Relaxed structures: Pbcn MgNb2O6(100) on I41/amd TiO2(101)

2 cells of MgNb2O6(100) on 3 of TiO2(101), with [011] along [1-3-1]; the film is strained by +2.1% and −0.1% in the plane and −0.9% along its normal. The learned potential PET-MAD placed the film on the substrate, for up to three pairs of terminations. DFT then relaxed up to 6 Å on each side of the interface, with the rest of the substrate held and the rest of the film rigid, and the same atoms of each slab alone.

The interface (12 Mg, 24 Nb, 144 O and 36 Ti atoms), relaxed in r2SCAN+rVV10:
216
Lattice="-5.678 -5.1208 0 5.678 -5.1208 0 0 0 56" pbc="T T F"
O -0.004 -9.292 7.288
O -1.897 -4.171 7.288
O 1.888 -4.171 7.288
O -1.895 -7.179 7.92
O 1.89 -7.179 7.92
O -0.002 -2.058 7.92
Ti -0.004 -7.681 8.142
Ti -1.896 -2.56 8.142
Ti 1.889 -2.56 8.142
O -3.788 -5.726 8.692
O -0.003 -5.726 8.692
O 3.782 -5.726 8.692
Ti -1.901 -5.349 8.71
Ti 1.884 -5.349 8.71
Ti -0.009 -0.228 8.71
O -0.002 -8.616 9.651
O -1.895 -3.495 9.651
O 1.891 -3.495 9.651
O -1.894 -5.74 10.749
O 1.891 -5.74 10.749
O -0.001 -0.619 10.749
Ti 0.004 -9.104 11.546
Ti -1.888 -3.983 11.546
Ti 1.897 -3.983 11.546
O -3.785 -3.581 11.672
O 0 -3.581 11.672
O 3.785 -3.581 11.672
O 0 -7.223 12.227
O -1.893 -2.102 12.227
O 1.893 -2.102 12.227
Ti -1.893 -6.856 12.373
Ti 1.893 -6.856 12.373
Ti 0 -1.735 12.373
O 0 -10.133 13.107
O -1.893 -5.012 13.107
O 1.893 -5.012 13.107
O -1.893 -7.189 14.278
O 1.893 -7.189 14.278
O 0 -2.068 14.278
Ti -1.893 -5.345 15.011
Ti 1.893 -5.345 15.011
Ti 0 -0.224 15.011
O -3.785 -4.978 15.157
O 0 -4.978 15.157
O 3.785 -4.978 15.157
O 0 -8.622 15.745
O -1.893 -3.501 15.745
O 1.893 -3.501 15.745
Ti -1.893 -8.255 15.891
Ti 1.893 -8.255 15.891
Ti 0 -3.134 15.891
O -1.893 -6.411 16.624
O 1.893 -6.411 16.624
O 0 -1.291 16.624
O -3.785 -3.467 17.795
O 0 -3.467 17.795
O 3.785 -3.467 17.795
Ti -1.893 -6.744 18.529
Ti 1.893 -6.744 18.529
Ti 0 -1.623 18.529
O -3.785 -6.377 18.675
O 0 -6.377 18.675
O 3.785 -6.377 18.675
O 0 -10.021 19.262
O -1.893 -4.9 19.262
O 1.893 -4.9 19.262
Ti -3.785 -4.533 19.408
Ti 0 -4.533 19.408
Ti 3.785 -4.533 19.408
O -1.893 -7.81 20.141
O 1.893 -7.81 20.141
O 0 -2.69 20.141
O -3.785 -4.866 21.312
O 0 -4.866 21.312
O 3.785 -4.866 21.312
Ti -1.893 -8.143 22.046
Ti 1.893 -8.143 22.046
Ti 0 -3.022 22.046
O 0.003 -7.784 22.186
O -1.892 -2.677 22.188
O 1.892 -2.664 22.178
O 1.887 -6.308 22.739
O 0.005 -1.187 22.733
O -1.891 -6.3 22.779
Ti -3.789 -5.927 22.866
Ti 0.005 -5.918 22.874
Ti 3.785 -5.959 22.961
O -3.757 -4.127 23.671
O -0.018 -4.122 23.678
O 3.786 -4.081 23.658
O -3.853 -6.362 24.764
O 0.06 -6.345 24.783
O 3.785 -6.3 24.785
Ti 3.796 -4.555 25.526
Ti -3.784 -4.402 25.606
Ti -0.005 -4.396 25.631
O 0.016 -9.222 25.706
O 1.891 -4.115 25.727
O -1.893 -3.948 25.757
Ti -0.022 -7.261 26.31
Ti 1.921 -2.157 26.295
O -1.881 -7.816 26.476
O 1.835 -7.756 26.532
O 0.063 -2.641 26.547
Ti -1.906 -2.31 26.904
O -3.506 -5.608 27.06
O -0.285 -5.591 27.099
O 3.824 -5.61 27.131
Mg -1.945 -5.136 28.334
O -1.923 -3.039 28.599
Mg 3.712 -4.773 28.846
O 3.224 -2.994 29.378
O 2.138 -5.712 29.466
O 0.202 -8.598 29.576
O -3.416 -5.427 29.601
O -0.655 -0.857 29.622
O -0.726 -5.937 29.682
O 0.398 -3.442 29.711
Nb -4.808 -4.957 30.55
Nb -1.085 -2.476 30.483
Nb -1.254 -7.54 30.577
Nb 0.892 -5.078 30.55
O -0.994 -9.256 31.732
O 0.535 -6.731 31.735
O -1.041 -4.125 31.684
O 0.497 -1.653 31.674
O 3.411 -6.727 31.84
O 1.9 -4.142 31.949
O -2.346 -6.686 31.956
O -3.796 -4.1 31.967
Nb 1.612 -7.58 33.122
Nb -2.035 -5.011 33.109
Nb 3.643 -5.028 33.093
Nb 1.614 -2.463 33.111
O -3.652 -5.924 34.01
O 2.026 -5.924 34.01
O -2.453 -3.366 34.016
O 3.225 -3.366 34.016
O 0.434 -8.367 34.229
O -0.874 -5.815 34.231
O 4.804 -5.815 34.231
O 0.434 -3.246 34.229
Mg -1.139 -7.554 35.342
Mg -4.96 -4.993 35.335
Mg 0.718 -4.993 35.335
Mg -1.139 -2.433 35.342
O 0.455 -6.731 36.447
O 0.455 -1.61 36.447
O -0.856 -9.297 36.45
O -0.856 -4.177 36.45
O -2.445 -6.623 36.668
O 3.233 -6.623 36.668
O -3.647 -4.062 36.663
O 2.031 -4.062 36.663
Nb 1.605 -7.551 37.571
Nb -2.011 -4.987 37.574
Nb 3.667 -4.987 37.574
Nb 1.605 -2.43 37.571
O -3.768 -5.847 38.753
O 1.91 -5.847 38.753
O -2.327 -3.285 38.755
O 3.351 -3.285 38.755
O 0.513 -8.408 38.936
O -0.929 -5.846 38.938
O 4.749 -5.846 38.938
O 0.513 -3.287 38.936
Nb -1.234 -7.55 40.12
Nb -4.85 -4.986 40.117
Nb 0.828 -4.986 40.117
Nb -1.234 -2.429 40.12
O -0.807 -9.18 41.029
O 0.397 -6.624 41.021
O -0.807 -4.059 41.029
O 0.397 -1.504 41.021
O -2.382 -6.734 41.247
O 3.296 -6.734 41.247
O -3.693 -4.181 41.243
O 1.985 -4.181 41.243
Mg 1.701 -7.556 42.351
Mg -2.119 -4.992 42.357
Mg 3.559 -4.992 42.357
Mg 1.701 -2.435 42.351
O -3.709 -5.815 43.463
O 1.969 -5.815 43.463
O -2.404 -3.25 43.467
O 3.274 -3.25 43.467
O 0.389 -8.487 43.678
O -0.812 -5.924 43.681
O 0.389 -3.367 43.678
O -0.812 -0.803 43.681
Nb -1.239 -7.566 44.584
Nb -4.878 -5.014 44.586
Nb 0.8 -5.014 44.586
Nb -1.239 -2.446 44.584
O -0.954 -9.237 45.765
O 0.503 -6.696 45.802
O -0.954 -4.116 45.765
O 0.502 -1.575 45.802
O -2.296 -6.736 45.957
O 3.382 -6.736 45.957
O -3.875 -4.193 46.035
O 1.803 -4.193 46.035
Nb -2.039 -5.023 47.093
Nb 3.639 -5.023 47.093
Nb 1.454 -7.622 47.238
Nb 1.454 -2.501 47.238
O -2.679 -3.561 48.143
O 2.999 -3.561 48.143
O -3.341 -6.25 48.196
O 2.337 -6.25 48.196
O -0.8 -5.582 48.238
O 4.878 -5.582 48.238
O 0.19 -8.105 48.386
O 0.19 -2.984 48.386
Mg -1.518 -7.291 48.72
Mg -1.518 -2.17 48.72

The strained slab of Pbcn MgNb2O6(100) alone (12 Mg, 24 Nb and 72 O atoms), relaxed in r2SCAN+rVV10:
108
Lattice="-5.678 -5.1208 0 5.678 -5.1208 0 0 0 33.6" pbc="T T F"
Mg -1.746 -4.757 6.92
Mg 3.932 -4.757 6.92
O -3.453 -5.573 7.273
O 2.225 -5.573 7.273
O -2.463 -3.046 7.405
O 3.215 -3.046 7.405
O 0.086 -8.828 7.46
O -0.584 -6.144 7.504
O 0.086 -3.707 7.46
O -0.584 -1.023 7.504
Nb -4.718 -5.085 8.42
Nb 0.96 -5.085 8.42
Nb -1.228 -7.605 8.559
Nb -1.228 -2.484 8.559
O 0.599 -6.766 9.619
O 0.599 -1.645 9.619
O -0.964 -9.31 9.691
O -0.964 -4.189 9.691
O -2.317 -6.689 9.881
O 3.361 -6.689 9.881
O -3.77 -4.145 9.852
O 1.908 -4.146 9.852
Nb 1.609 -7.595 11.064
Nb -2.03 -5.025 11.063
Nb 3.648 -5.025 11.063
Nb 1.609 -2.474 11.064
O -3.656 -5.941 11.964
O 2.022 -5.941 11.964
O -2.457 -3.383 11.971
O 3.221 -3.383 11.971
O 0.43 -8.384 12.184
O -0.878 -5.832 12.185
O 4.8 -5.832 12.185
O 0.43 -3.263 12.184
Mg -1.143 -7.571 13.296
Mg -4.964 -5.01 13.29
Mg 0.714 -5.01 13.29
Mg -1.143 -2.45 13.296
O -0.861 -9.315 14.405
O 0.45 -6.748 14.401
O -0.861 -4.194 14.405
O 0.45 -1.627 14.401
O -2.45 -6.64 14.622
O 3.228 -6.64 14.622
O -3.651 -4.079 14.618
O 2.027 -4.079 14.618
Nb 1.601 -7.568 15.526
Nb -2.015 -5.004 15.529
Nb 3.663 -5.004 15.529
Nb 1.601 -2.447 15.526
O -3.772 -5.864 16.708
O 1.906 -5.864 16.708
O -2.331 -3.302 16.709
O 3.347 -3.302 16.709
O 0.509 -8.425 16.89
O -0.933 -5.863 16.893
O 4.745 -5.863 16.893
O 0.509 -3.304 16.89
Nb -1.238 -7.567 18.074
Nb -4.854 -5.003 18.072
Nb 0.824 -5.003 18.072
Nb -1.238 -2.446 18.074
O -0.811 -9.197 18.983
O 0.392 -6.641 18.976
O -0.811 -4.076 18.983
O 0.392 -1.521 18.976
O -2.386 -6.751 19.202
O 3.292 -6.75 19.202
O -3.697 -4.198 19.198
O 1.98 -4.198 19.198
Mg 1.697 -7.573 20.306
Mg -2.123 -5.009 20.311
Mg 3.555 -5.009 20.311
Mg 1.697 -2.452 20.306
O -3.713 -5.832 21.418
O 1.965 -5.832 21.418
O -2.408 -3.267 21.421
O 3.27 -3.267 21.421
O 0.385 -8.504 21.632
O -0.817 -5.941 21.635
O 0.385 -3.384 21.632
O -0.817 -0.821 21.635
Nb -1.243 -7.583 22.539
Nb -4.882 -5.031 22.54
Nb 0.796 -5.031 22.54
Nb -1.244 -2.462 22.539
O -0.958 -9.254 23.719
O -0.958 -4.133 23.719
O 0.498 -6.713 23.757
O 0.498 -1.592 23.757
O -2.3 -6.753 23.912
O 3.378 -6.753 23.912
O -3.879 -4.21 23.99
O 1.799 -4.21 23.99
Nb -2.044 -5.04 25.048
Nb 3.634 -5.04 25.048
Nb 1.45 -7.638 25.192
Nb 1.45 -2.518 25.192
O -2.683 -3.578 26.097
O 2.995 -3.578 26.097
O -3.345 -6.267 26.15
O 2.333 -6.267 26.15
O -0.804 -5.599 26.193
O 4.874 -5.599 26.193
O 0.186 -8.122 26.341
O 0.186 -3.001 26.341
Mg -1.522 -7.308 26.675
Mg -1.522 -2.187 26.675
